Relaxed structures from a DFT study of Cu on Ge's site at the 90° Shockley partial in Ge (Fd-3m)

They can include metastable forms and reference structures, such as a clean host or a free molecule. Learned potentials proposed many of the starting structures, and made any amorphous part.

The defect in the dipole's cell (CuGe575, net moment 1 μB), relaxed in r2SCAN:
576
Lattice="19.6782 -19.7375 0.0104 21.9969 19.7375 -0.0297 0 0 16.0607" pbc="T T T"
Ge 20.498 -16.854 0.011
Ge 22.78 -16.015 0.011
Ge 15.723 -13.576 0.009
Ge 22.692 -13.556 0.008
Ge 18.043 -12.743 0.011
Ge 24.971 -12.688 0.007
Ge 11.005 -10.305 0.014
Ge 18.018 -10.274 0.008
Ge 24.949 -10.244 0.004
Ge 20.342 -9.451 0.007
Ge 20.378 -6.988 0.009
Ge 27.278 -6.983 -0.002
Ge 15.732 -6.161 0.002
Ge 22.704 -6.161 0.005
Ge 29.584 -6.181 0.022
Ge 8.614 -6.145 0.006
Ge 15.837 -3.69 0.003
Ge 22.816 -3.7 0.008
Ge 29.631 -3.735 0.034
Ge 3.828 -2.876 0.016
Ge 18.211 -2.88 0.004
Ge 25.15 -2.873 -0.001
Ge 18.528 -0.426 0.01
Ge 1.12 0.416 0.023
Ge 20.865 0.416 -0.008
Ge 28.179 2.824 -0.017
Ge 35.5 2.801 -0.007
Ge 7.67 2.922 -0.006
Ge 21.155 2.869 0.003
Ge 14.357 3.021 0.015
Ge 30.594 3.566 0.037
Ge 23.503 3.7 0.002
Ge 37.807 3.693 -0.011
Ge 16.661 3.765 0.002
Ge 30.643 6.076 0.012
Ge 16.722 6.202 0.003
Ge 23.611 6.162 0
Ge 32.989 6.922 -0.012
Ge 19.028 7.005 -0.002
Ge 25.952 6.972 0.002
Ge 25.983 9.442 -0.004
Ge 19.049 9.452 -0.003
Ge 14.456 10.26 0.013
Ge 21.352 10.281 -0.009
Ge 28.317 10.255 0.004
Ge 14.431 12.698 0.042
Ge 21.316 12.738 -0.014
Ge 28.292 12.736 -0.009
Ge 16.722 13.502 -0.02
Ge 23.62 13.564 -0.015
Ge 23.521 16.025 -0.019
Ge 18.893 16.832 -0.026
Ge 31.942 -2.982 0.146
Ge 3.488 -0.412 0.077
Ge 7.947 0.452 0.07
Ge 13.924 0.643 0.274
Ge 32.483 -0.648 0.779
Ge 11.603 0.651 1.304
Ge 34.801 -0.638 1.754
Ge 11.04 3.005 1.841
Ge 12.198 -6.085 1.942
Ge 12.235 -3.577 1.875
Ge 8.713 7.071 1.938
Ge 17.034 -16.858 2.013
Ge 19.33 -16.018 2.019
Ge 19.228 -13.56 2.015
Ge 26.121 -13.523 1.998
Ge 14.498 -12.801 2.016
Ge 21.531 -12.732 2.013
Ge 14.5 -10.302 2.009
Ge 21.501 -10.274 2.011
Ge 28.377 -10.244 1.983
Ge 16.839 -9.465 2.018
Ge 30.69 -9.492 2.003
Ge 9.838 -9.441 2.023
Ge 23.804 -9.437 2.013
Ge 30.686 -7.073 2.01
Ge 16.877 -6.984 2.022
Ge 23.836 -6.985 2.013
Ge 9.845 -6.929 2.01
Ge 19.222 -6.17 2.018
Ge 26.146 -6.165 2.006
Ge 5.034 -3.689 2.029
Ge 19.332 -3.702 2.023
Ge 26.24 -3.711 2.013
Ge 35.232 -3.029 2.011
Ge 21.683 -2.875 2.013
Ge 28.552 -2.909 2.045
Ge 7.356 -2.826 2.04
Ge 14.68 -2.816 1.988
Ge 21.959 -0.419 2.004
Ge 28.781 -0.443 1.989
Ge 17.494 0.422 2.04
Ge 24.325 0.411 1.962
Ge 39.336 0.412 1.959
Ge 4.259 2.889 2.012
Ge 17.72 2.88 2.014
Ge 24.648 2.863 2.007
Ge 34.16 3.519 1.996
Ge 20.042 3.703 2.012
Ge 27.037 3.656 2.011
Ge 6.504 3.772 1.978
Ge 13.27 3.9 1.996
Ge 34.153 6.044 1.992
Ge 27.121 6.134 2.007
Ge 20.147 6.16 2.006
Ge 13.297 6.307 2.008
Ge 29.486 6.917 2.037
Ge 15.607 7.035 2.009
Ge 22.467 6.993 2.005
Ge 29.506 9.423 2.012
Ge 15.611 9.465 2.017
Ge 22.501 9.455 2.002
Ge 17.906 10.277 2.005
Ge 24.822 10.28 2.001
Ge 17.868 12.72 2.001
Ge 24.796 12.747 1.996
Ge 20.154 13.555 1.994
Ge 27.117 13.578 1.998
Ge 20.051 16.007 1.984
Ge 22.329 16.848 1.984
Ge 21.995 19.308 1.983
Ge 32.976 -6.286 2.095
Ge 15.178 -0.383 2.084
Ge 4.663 0.436 2.083
Ge 31.696 2.756 2.112
Ge 32.966 -3.864 2.154
Ge 7.079 -0.354 2.194
Ge 31.068 0.355 2.457
Ge 11.741 -0.354 3.608
Ge 35.783 0.354 3.828
Ge 11.131 -2.764 3.91
Ge 38.184 -0.439 3.933
Ge 9.883 3.856 3.862
Ge 9.87 6.279 3.922
Ge 20.506 -16.85 4.026
Ge 22.785 -16.009 4.028
Ge 15.724 -13.584 4.018
Ge 22.686 -13.558 4.022
Ge 18.044 -12.75 4.021
Ge 24.974 -12.726 4.016
Ge 11.006 -10.306 4.026
Ge 18.021 -10.283 4.02
Ge 24.937 -10.282 4.016
Ge 20.342 -9.459 4.02
Ge 27.23 -9.463 3.998
Ge 13.334 -9.431 4.008
Ge 20.378 -6.997 4.02
Ge 27.235 -7.035 4.012
Ge 13.353 -6.925 3.985
Ge 29.545 -6.303 4.013
Ge 22.698 -6.165 4.02
Ge 8.683 -6.056 4.028
Ge 15.715 -6.131 4.027
Ge 29.57 -3.897 4.029
Ge 36.344 -3.78 4.04
Ge 22.805 -3.707 4.018
Ge 15.792 -3.648 4.035
Ge 8.67 -3.533 4.022
Ge 3.8 -2.886 4.025
Ge 18.187 -2.864 4.033
Ge 25.127 -2.883 4.017
Ge 3.464 -0.423 4.027
Ge 25.344 -0.425 4.004
Ge 1.132 0.423 3.998
Ge 20.867 0.416 4.045
Ge 27.658 0.379 3.972
Ge 28.158 2.814 4.048
Ge 35.484 2.822 3.976
Ge 14.293 2.911 3.982
Ge 21.162 2.871 4.02
Ge 7.616 3.018 4.013
Ge 16.607 3.71 4.017
Ge 23.509 3.701 4.014
Ge 37.805 3.684 3.984
Ge 16.699 6.165 4.016
Ge 23.619 6.168 4.011
Ge 32.995 6.921 4.01
Ge 19.01 6.98 4.012
Ge 25.962 6.986 4.009
Ge 12.158 7.072 4.014
Ge 19.04 9.431 4.007
Ge 12.153 9.491 4.02
Ge 26 9.464 4.006
Ge 14.469 10.24 4.035
Ge 21.342 10.269 4.009
Ge 28.34 10.293 4.011
Ge 21.308 12.727 4.003
Ge 28.338 12.792 4.002
Ge 16.726 13.516 4.02
Ge 23.61 13.554 4.001
Ge 23.503 16.012 3.993
Ge 18.907 16.845 3.994
Ge 18.498 -0.41 4.091
Ge 14.036 0.447 4.065
Ge 30.602 3.577 4.147
Ge 30.64 6.081 4.079
Ge 14.456 12.66 4.066
Ge 31.802 -3.006 4.17
Ge 8.043 0.629 4.298
Ge 31.222 -0.66 4.732
Ge 10.355 0.641 5.341
Ge 28.912 -0.646 5.78
Ge 34.903 -0.456 5.935
Ge 39.355 0.411 5.937
Ge 10.919 2.983 5.871
Ge 17.014 -16.863 6.028
Ge 19.316 -16.028 6.033
Ge 19.22 -13.567 6.033
Ge 26.118 -13.508 6.039
Ge 14.55 -12.744 6.026
Ge 21.525 -12.741 6.032
Ge 14.527 -10.264 6.013
Ge 21.491 -10.284 6.031
Ge 28.383 -10.255 6.001
Ge 23.794 -9.456 6.023
Ge 30.684 -9.46 6.035
Ge 9.837 -9.446 6.035
Ge 16.86 -9.447 6.026
Ge 16.893 -6.977 6.024
Ge 23.817 -7.008 6.028
Ge 30.681 -7.038 6.044
Ge 9.845 -6.939 6.032
Ge 19.235 -6.166 6.027
Ge 26.122 -6.203 6.021
Ge 12.193 -6.091 6.009
Ge 26.185 -3.767 6.029
Ge 5.014 -3.708 6.025
Ge 19.346 -3.704 6.028
Ge 12.223 -3.587 5.985
Ge 28.488 -3.027 6.016
Ge 21.693 -2.873 6.029
Ge 35.175 -2.927 6.017
Ge 7.317 -2.821 6.018
Ge 21.984 -0.421 6.042
Ge 24.315 0.423 6.032
Ge 4.263 2.901 6.026
Ge 17.705 2.875 6.031
Ge 24.634 2.875 6.03
Ge 13.23 3.744 5.999
Ge 20.037 3.696 6.026
Ge 27.007 3.686 6.033
Ge 34.31 3.66 6.021
Ge 6.514 3.794 6.041
Ge 34.228 6.137 6.012
Ge 13.265 6.191 6.007
Ge 20.143 6.158 6.022
Ge 27.109 6.156 6.026
Ge 8.728 7.049 5.956
Ge 15.575 6.985 6.026
Ge 22.467 6.984 6.02
Ge 15.599 9.423 6.037
Ge 22.499 9.447 6.016
Ge 29.497 9.45 6.028
Ge 17.9 10.242 6.016
Ge 24.82 10.269 6.015
Ge 17.878 12.683 6.01
Ge 24.789 12.736 6.008
Ge 20.154 13.554 6.008
Ge 27.108 13.562 6.008
Ge 20.066 16.012 6.003
Ge 22.344 16.852 6.003
Ge 22.038 19.319 5.978
Ge 32.984 -6.273 6.073
Ge 32.958 -3.853 6.124
Ge 14.637 -2.814 6.07
Ge 6.795 -0.383 6.127
Ge 4.488 0.432 6.063
Ge 17.325 0.429 6.104
Ge 31.986 2.795 6.129
Ge 29.463 6.96 6.054
Ge 14.897 -0.345 6.206
Ge 32.628 0.381 6.4
Ge 10.224 -0.388 7.62
Ge 10.853 -2.802 7.917
Ge 27.948 0.341 7.879
Ge 36.038 0.375 7.915
Ge 9.886 3.845 7.911
Ge 20.497 -16.854 8.045
Ge 22.779 -16.016 8.043
Ge 15.733 -13.566 8.041
Ge 22.69 -13.558 8.04
Ge 18.051 -12.737 8.043
Ge 24.97 -12.69 8.037
Ge 11.009 -10.298 8.044
Ge 18.022 -10.268 8.04
Ge 24.946 -10.247 8.035
Ge 13.345 -9.455 8.023
Ge 20.344 -9.448 8.039
Ge 27.248 -9.428 8.009
Ge 13.38 -6.965 8.001
Ge 20.379 -6.985 8.041
Ge 27.272 -6.988 8.027
Ge 15.735 -6.158 8.034
Ge 22.704 -6.16 8.038
Ge 29.579 -6.187 8.046
Ge 8.614 -6.145 8.038
Ge 36.333 -3.8 7.997
Ge 8.529 -3.666 8.027
Ge 15.839 -3.687 8.036
Ge 22.812 -3.698 8.041
Ge 3.829 -2.876 8.05
Ge 18.214 -2.878 8.039
Ge 25.144 -2.872 8.035
Ge 18.534 -0.425 8.049
Ge 25.527 -0.428 7.97
Ge 38.34 -0.437 7.976
Ge 20.874 0.415 8.039
Ge 28.214 2.809 7.994
Ge 35.522 2.815 8.03
Ge 7.668 2.922 8.024
Ge 21.157 2.869 8.038
Ge 14.356 3.021 8.047
Ge 23.504 3.699 8.041
Ge 37.823 3.704 8.021
Ge 16.66 3.765 8.036
Ge 30.653 6.079 8.041
Ge 16.722 6.202 8.036
Ge 23.61 6.161 8.033
Ge 9.862 6.269 7.966
Ge 32.998 6.931 8.017
Ge 12.161 7.043 8.01
Ge 19.028 7.005 8.03
Ge 25.952 6.973 8.036
Ge 25.982 9.444 8.028
Ge 12.157 9.467 8.018
Ge 19.05 9.452 8.029
Ge 14.463 10.246 8.043
Ge 21.352 10.282 8.023
Ge 28.315 10.26 8.037
Ge 21.317 12.74 8.019
Ge 28.29 12.74 8.023
Ge 16.728 13.503 8.003
Ge 23.62 13.567 8.018
Ge 23.523 16.027 8.015
Ge 18.901 16.833 8.004
Ge 29.622 -3.742 8.061
Ge 3.486 -0.412 8.113
Ge 1.118 0.416 8.063
Ge 7.943 0.451 8.1
Ge 30.631 3.568 8.074
Ge 14.443 12.677 8.067
Ge 31.939 -2.995 8.164
Ge 13.923 0.643 8.306
Ge 32.466 -0.637 8.655
Ge 11.601 0.651 9.335
Ge 34.774 -0.643 9.724
Ge 12.235 -3.577 9.907
Ge 11.039 3.005 9.872
Ge 19.228 -13.559 10.049
Ge 26.122 -13.519 10.029
Ge 14.501 -12.798 10.046
Ge 21.533 -12.73 10.046
Ge 14.502 -10.299 10.039
Ge 21.503 -10.272 10.044
Ge 28.377 -10.238 10.014
Ge 30.689 -9.481 10.035
Ge 23.807 -9.434 10.044
Ge 30.685 -7.054 10.044
Ge 23.84 -6.983 10.046
Ge 9.845 -6.929 10.041
Ge 26.15 -6.16 10.036
Ge 12.199 -6.085 9.974
Ge 26.25 -3.709 10.043
Ge 35.224 -3.029 10.016
Ge 14.68 -2.816 10.02
Ge 22 -0.42 10.041
Ge 28.868 -0.447 9.993
Ge 24.387 0.401 10.004
Ge 39.34 0.412 10.021
Ge 4.26 2.891 10.044
Ge 17.72 2.881 10.047
Ge 24.669 2.858 10.034
Ge 34.164 3.523 10.022
Ge 27.062 3.64 10.031
Ge 20.042 3.704 10.045
Ge 6.505 3.774 10.01
Ge 13.269 3.899 10.027
Ge 34.159 6.048 10.019
Ge 27.13 6.123 10.03
Ge 20.147 6.161 10.038
Ge 13.297 6.307 10.04
Ge 15.608 7.035 10.044
Ge 22.467 6.993 10.037
Ge 8.714 7.074 9.969
Ge 29.508 9.423 10.04
Ge 22.5 9.456 10.034
Ge 17.906 10.279 10.035
Ge 24.822 10.28 10.032
Ge 17.866 12.722 10.03
Ge 24.796 12.748 10.029
Ge 20.153 13.556 10.026
Ge 27.117 13.58 10.031
Ge 20.05 16.008 10.016
Ge 22.329 16.849 10.02
Ge 21.998 19.31 10.034
Ge 17.034 -16.859 10.052
Ge 19.331 -16.017 10.054
Ge 16.841 -9.463 10.05
Ge 9.839 -9.442 10.054
Ge 16.88 -6.982 10.054
Ge 32.983 -6.295 10.105
Ge 19.226 -6.168 10.052
Ge 5.034 -3.688 10.063
Ge 19.339 -3.7 10.058
Ge 21.692 -2.873 10.051
Ge 28.556 -2.896 10.072
Ge 7.356 -2.826 10.072
Ge 15.178 -0.382 10.117
Ge 4.663 0.437 10.117
Ge 17.493 0.423 10.074
Ge 31.734 2.694 10.123
Ge 29.491 6.916 10.061
Ge 15.612 9.464 10.052
Ge 32.963 -3.875 10.179
Ge 7.079 -0.354 10.226
Ge 31.181 0.244 10.49
Ge 11.74 -0.354 11.638
Ge 11.13 -2.765 11.941
Ge 35.686 0.321 11.858
Ge 9.884 3.857 11.893
Ge 15.715 -13.595 12.05
Ge 24.982 -12.712 12.048
Ge 24.951 -10.263 12.047
Ge 13.334 -9.434 12.038
Ge 27.248 -9.433 12.029
Ge 27.266 -6.994 12.043
Ge 13.353 -6.926 12.016
Ge 29.576 -6.226 12.045
Ge 25.441 -0.428 12.049
Ge 38.129 -0.445 11.971
Ge 1.138 0.426 12.039
Ge 27.797 0.36 12.034
Ge 35.462 2.801 12.008
Ge 14.293 2.911 12.012
Ge 21.169 2.87 12.047
Ge 7.617 3.021 12.044
Ge 16.606 3.712 12.049
Ge 23.518 3.697 12.038
Ge 37.789 3.67 12.018
Ge 16.699 6.166 12.049
Ge 23.623 6.165 12.038
Ge 9.87 6.283 11.953
Ge 32.995 6.915 12.036
Ge 19.01 6.983 12.043
Ge 25.968 6.978 12.033
Ge 12.158 7.075 12.044
Ge 19.038 9.434 12.039
Ge 12.151 9.498 12.05
Ge 26.002 9.458 12.033
Ge 21.341 10.27 12.04
Ge 28.342 10.29 12.041
Ge 21.306 12.727 12.034
Ge 28.339 12.789 12.033
Ge 16.72 13.521 12.047
Ge 23.608 13.554 12.033
Ge 23.501 16.012 12.026
Ge 18.896 16.846 12.022
Ge 20.509 -16.847 12.06
Ge 22.789 -16.003 12.061
Ge 22.692 -13.549 12.053
Ge 18.038 -12.756 12.054
Ge 11.008 -10.309 12.057
Ge 18.019 -10.286 12.052
Ge 20.343 -9.459 12.052
Ge 20.383 -6.996 12.052
Ge 22.706 -6.161 12.053
Ge 8.683 -6.058 12.059
Ge 15.715 -6.132 12.058
Ge 29.659 -3.791 12.06
Ge 36.33 -3.776 12.057
Ge 22.824 -3.704 12.054
Ge 15.793 -3.648 12.066
Ge 8.67 -3.534 12.052
Ge 3.799 -2.886 12.059
Ge 18.189 -2.864 12.064
Ge 25.153 -2.878 12.055
Ge 31.897 -2.851 12.134
Ge 3.467 -0.421 12.065
Ge 18.506 -0.41 12.12
Ge 14.034 0.447 12.096
Ge 20.881 0.415 12.07
Ge 28.187 2.811 12.073
Ge 30.617 3.553 12.142
Ge 30.649 6.066 12.095
Ge 14.465 10.247 12.066
Ge 14.446 12.674 12.094
Ge 8.046 0.632 12.328
Cu 31.216 -0.628 12.702
Ge 10.357 0.642 13.371
Ge 29.086 -0.528 13.946
Ge 10.92 2.984 13.901
Ge 14.515 -10.281 14.044
Ge 28.384 -10.247 14.031
Ge 12.192 -6.094 14.039
Ge 12.222 -3.588 14.015
Ge 7.318 -2.821 14.048
Ge 34.731 -0.505 13.957
Ge 24.338 0.418 14.047
Ge 39.327 0.404 13.963
Ge 13.231 3.746 14.028
Ge 34.2 6.101 14.043
Ge 13.266 6.193 14.036
Ge 20.144 6.158 14.05
Ge 22.469 6.982 14.047
Ge 8.729 7.055 13.987
Ge 22.5 9.445 14.045
Ge 17.897 10.247 14.047
Ge 24.822 10.265 14.043
Ge 17.869 12.689 14.04
Ge 24.79 12.732 14.037
Ge 20.148 13.554 14.039
Ge 27.109 13.56 14.038
Ge 20.054 16.011 14.031
Ge 22.335 16.852 14.033
Ge 22.022 19.318 14.008
Ge 17.006 -16.869 14.058
Ge 19.311 -16.029 14.064
Ge 19.219 -13.568 14.063
Ge 26.121 -13.504 14.069
Ge 14.529 -12.769 14.056
Ge 21.526 -12.738 14.062
Ge 21.497 -10.278 14.061
Ge 9.837 -9.45 14.065
Ge 16.851 -9.458 14.056
Ge 23.803 -9.443 14.054
Ge 30.683 -9.45 14.062
Ge 16.889 -6.984 14.054
Ge 23.838 -6.991 14.059
Ge 30.679 -7.021 14.07
Ge 9.844 -6.942 14.063
Ge 32.973 -6.251 14.102
Ge 19.233 -6.171 14.057
Ge 26.147 -6.169 14.053
Ge 32.935 -3.814 14.124
Ge 5.016 -3.71 14.055
Ge 19.348 -3.707 14.057
Ge 26.248 -3.725 14.063
Ge 21.698 -2.874 14.057
Ge 28.56 -2.926 14.055
Ge 35.174 -2.943 14.052
Ge 14.635 -2.816 14.099
Ge 21.998 -0.422 14.066
Ge 4.496 0.434 14.095
Ge 17.324 0.428 14.128
Ge 31.914 2.726 14.149
Ge 4.267 2.903 14.057
Ge 17.706 2.873 14.059
Ge 24.641 2.872 14.055
Ge 34.263 3.604 14.051
Ge 20.039 3.696 14.051
Ge 27.013 3.682 14.052
Ge 6.517 3.797 14.072
Ge 27.11 6.152 14.052
Ge 29.468 6.947 14.074
Ge 15.574 6.991 14.057
Ge 15.594 9.432 14.07
Ge 29.499 9.44 14.055
Ge 6.8 -0.382 14.157
Ge 14.896 -0.346 14.234
Ge 32.365 0.252 14.535
Ge 10.226 -0.388 15.65
Ge 10.853 -2.802 15.946
Ge 27.903 0.365 15.934
Ge 35.952 0.355 15.913
Ge 9.887 3.846 15.941
Ge 27.25 -9.424 16.041
Ge 13.377 -6.969 16.03
Ge 36.325 -3.803 16.04
Ge 25.496 -0.426 16.019
Ge 38.286 -0.445 15.986
Ge 9.862 6.269 15.995
Ge 12.161 7.043 16.036
Ge 12.156 9.468 16.043
Ge 13.341 -9.461 16.053
Ge 8.529 -3.667 16.056
